Relaxed crystal structures

Rb2Zn3O4 (C2/c), relaxed in r2SCAN:
{"group": "C2/c", "cell": {"a": 15.214, "b": 6.491, "c": 5.735, "beta": 101.25}, "sites": [["Rb", "8f", 0.1156, 0.1334, 0.5005], ["Zn", "4e", 0, 0.5162, 0.25], ["Zn", "8f", 0.1948, 0.3855, 0.0888], ["O", "8f", 0.0644, 0.3427, 0.0406], ["O", "8f", 0.2409, 0.3799, 0.7894]]}

RbLiZn2O3 (P42/mnm), relaxed in r2SCAN:
{"group": "P4_2/mnm", "cell": {"a": 10.308, "c": 3.419}, "sites": [["Rb", "4f", 0.1095, 0.1095, 0], ["Li", "4g", 0.2015, 0.7985, 0], ["Zn", "8i", 0.1718, 0.4271, 0], ["O", "4f", 0.3583, 0.3583, 0], ["O", "8i", 0.1545, 0.6143, 0]]}

TlZnAsO4 (P21), relaxed in r2SCAN:
{"group": "P2_1", "cell": {"a": 8.949, "b": 5.645, "c": 8.924, "beta": 91.25}, "sites": [["Tl", "2a", 0.0023, 0, 0.3243], ["Tl", "2a", 0.4972, 0.9659, 0.1874], ["Zn", "2a", 0.172, 0.9521, 0.9268], ["Zn", "2a", 0.3218, 0.4826, 0.4012], ["As", "2a", 0.19, 0.4561, 0.0647], ["As", "2a", 0.313, 0.9817, 0.6009], ["O", "2a", 0.0209, 0.4902, 0.9776], ["O", "2a", 0.1713, 0.3922, 0.2483], ["O", "2a", 0.1799, 0.8779, 0.716], ["O", "2a", 0.2772, 0.2717, 0.5661], ["O", "2a", 0.2853, 0.2378, 0.9782], ["O", "2a", 0.2854, 0.7117, 0.0415], ["O", "2a", 0.3015, 0.8231, 0.44], ["O", "2a", 0.4821, 0.9533, 0.6875]]}
